Relaxed structures: Fm-3m Al(100) on P6/mmm TaB2(10-11)

8 cells of Al(100) on 5 of TaB2(10-11), with [03-1] along [1-10-1]; the film is strained by +3.7% and −0.1% in the plane and −1.7% along its normal. The learned potential PET-MAD placed the film on the substrate, for up to three pairs of terminations. DFT then relaxed up to 6 Å on each side of the interface, with the rest of the substrate held and the rest of the film rigid, and the same atoms of each slab alone.

The interface (Al48B60Ta30), relaxed in r2SCAN+rVV10:
138
Lattice="-4.623 -4.2523 0 6.1639 -8.5047 0 0 0 35.84" pbc="T T F"
B 1.543 -10.919 6.56
B 0.002 -6.666 6.56
B 3.084 -6.666 6.56
B -1.539 -2.414 6.56
B 1.543 -2.414 6.56
B 0.001 -10.266 6.835
B 3.083 -10.266 6.835
B -1.54 -6.013 6.835
B 1.542 -6.013 6.835
B 0.001 -1.761 6.835
Ta -1.54 -8.447 6.965
Ta 1.542 -8.447 6.965
Ta 4.624 -8.447 6.965
Ta -3.081 -4.194 6.965
Ta 0.001 -4.194 6.965
B 0.001 -9.17 8.601
B 3.083 -9.17 8.601
B -1.54 -4.918 8.601
B 1.542 -4.918 8.601
B 0.001 -0.666 8.601
Ta 1.542 -10.986 8.956
Ta 0.002 -6.734 8.956
Ta 3.084 -6.734 8.956
Ta -1.54 -2.481 8.956
Ta 1.542 -2.481 8.956
B 1.541 -8.58 9.28
B 4.623 -8.58 9.28
B -3.082 -4.327 9.28
B 0 -4.327 9.28
B 3.082 -4.327 9.28
B -1.541 -7.432 10.671
B 1.541 -7.432 10.671
B 4.623 -7.432 10.671
B -3.082 -3.18 10.671
B 0 -3.18 10.671
Ta 0 -9.276 11.013
Ta 3.082 -9.275 11.013
Ta -1.541 -5.023 11.013
Ta 1.541 -5.023 11.013
Ta 0 -0.771 11.013
B 1.541 -11.125 11.362
B 0 -6.873 11.362
B 3.082 -6.873 11.362
B -1.541 -2.621 11.362
B 1.541 -2.62 11.362
B 1.541 -10.008 12.747
B -3.082 -5.756 12.747
B 0 -5.756 12.747
B 3.082 -5.756 12.747
B -1.541 -1.504 12.747
Ta -1.546 -7.588 13.089
Ta 1.536 -7.59 13.084
Ta 4.618 -7.587 13.088
Ta -3.087 -3.338 13.087
Ta -0.004 -3.337 13.085
B -0.001 -9.442 13.443
B 3.082 -9.44 13.446
B -1.541 -5.188 13.444
B 1.54 -5.189 13.449
B -0.002 -0.939 13.445
B 1.533 -12.538 14.829
B -0.009 -8.284 14.817
B 3.076 -8.291 14.835
B -1.546 -4.033 14.822
B 1.533 -4.039 14.846
Ta 1.527 -10.14 15.162
Ta -3.097 -5.886 15.158
Ta -0.015 -5.886 15.161
Ta 3.066 -5.883 15.159
Ta -1.556 -1.628 15.16
B -1.557 -7.715 15.536
B 1.534 -7.715 15.523
B 4.619 -7.713 15.532
B -3.096 -3.46 15.528
B 0.003 -3.463 15.532
B 3.065 -10.846 17.008
B -1.556 -6.584 16.994
B 1.525 -6.595 16.987
B 4.615 -6.577 16.982
B -0.008 -2.331 16.982
Ta 1.541 -12.662 17.199
Ta 0.002 -8.409 17.156
Ta 3.088 -8.42 17.207
Ta -1.537 -4.166 17.159
Ta 1.543 -4.168 17.258
B 1.526 -10.258 17.628
B -3.087 -5.994 17.583
B -0.012 -6.031 17.6
B 3.08 -6.022 17.552
B -1.542 -1.782 17.558
Al 0.56 -11.337 19.493
Al 1.502 -8.752 19.534
Al -1.142 -7.601 19.542
Al 0.712 -2.394 19.534
Al 4.222 -9.634 19.595
Al 2.44 -6.005 19.612
Al -0.222 -4.922 19.563
Al -2.941 -4.005 19.555
Al 2.36 -10.559 21.476
Al -0.366 -9.46 21.501
Al 3.321 -7.873 21.533
Al 0.628 -6.815 21.51
Al -2.104 -5.777 21.485
Al 1.587 -4.148 21.541
Al -1.12 -3.088 21.516
Al -0.164 -0.413 21.526
Al 1.464 -8.67 23.449
Al -0.277 -4.946 23.445
Al 4.153 -9.721 23.458
Al -1.239 -7.604 23.463
Al 5.119 -7.068 23.451
Al 2.425 -6 23.469
Al -2.969 -3.884 23.46
Al 0.681 -2.285 23.457
Al 2.327 -10.523 25.408
Al -0.369 -9.46 25.408
Al 3.29 -7.865 25.408
Al 0.594 -6.802 25.408
Al -2.103 -5.739 25.408
Al 1.557 -4.145 25.408
Al -1.14 -3.082 25.408
Al -0.177 -0.424 25.408
Al 4.158 -9.726 27.392
Al 1.461 -8.663 27.392
Al -1.235 -7.6 27.392
Al 5.121 -7.068 27.392
Al 2.425 -6.005 27.392
Al -0.272 -4.942 27.392
Al -2.969 -3.879 27.392
Al 0.691 -2.284 27.392
Al 2.328 -10.524 29.396
Al -0.369 -9.461 29.396
Al 3.291 -7.866 29.396
Al 0.594 -6.803 29.396
Al -2.103 -5.74 29.396
Al 1.557 -4.146 29.396
Al -1.14 -3.083 29.396
Al -0.177 -0.425 29.396

The strained slab of Fm-3m Al(100) alone (Al48), relaxed in r2SCAN+rVV10:
48
Lattice="-4.623 -4.2523 0 6.1639 -8.5047 0 0 0 23.04" pbc="T T F"
Al 4.009 -9.684 6.617
Al 1.312 -8.621 6.617
Al -1.385 -7.558 6.617
Al 4.972 -7.027 6.617
Al 2.275 -5.964 6.617
Al -0.422 -4.9 6.617
Al -3.119 -3.837 6.617
Al 0.541 -2.243 6.617
Al 2.179 -10.481 8.601
Al -0.518 -9.418 8.601
Al 3.142 -7.824 8.601
Al 0.445 -6.761 8.601
Al -2.252 -5.698 8.601
Al 1.408 -4.103 8.601
Al -1.289 -3.04 8.601
Al -0.325 -0.382 8.601
Al 4.008 -9.684 10.535
Al 1.312 -8.621 10.535
Al -1.385 -7.558 10.535
Al 4.972 -7.026 10.535
Al 2.275 -5.963 10.535
Al -0.422 -4.9 10.535
Al -3.119 -3.837 10.535
Al 0.541 -2.242 10.535
Al 2.178 -10.481 12.517
Al -0.518 -9.418 12.517
Al 3.142 -7.823 12.517
Al 0.445 -6.76 12.517
Al -2.252 -5.697 12.517
Al 1.408 -4.103 12.517
Al -1.289 -3.04 12.517
Al -0.326 -0.382 12.517
Al 4.009 -9.684 14.501
Al 1.313 -8.621 14.501
Al -1.384 -7.558 14.501
Al 4.972 -7.026 14.501
Al 2.276 -5.963 14.501
Al -0.421 -4.9 14.501
Al -3.118 -3.837 14.501
Al 0.542 -2.242 14.501
Al 2.179 -10.482 16.505
Al -0.518 -9.419 16.505
Al 3.142 -7.824 16.505
Al 0.445 -6.761 16.505
Al -2.252 -5.698 16.505
Al 1.408 -4.104 16.505
Al -1.289 -3.04 16.505
Al -0.326 -0.383 16.505
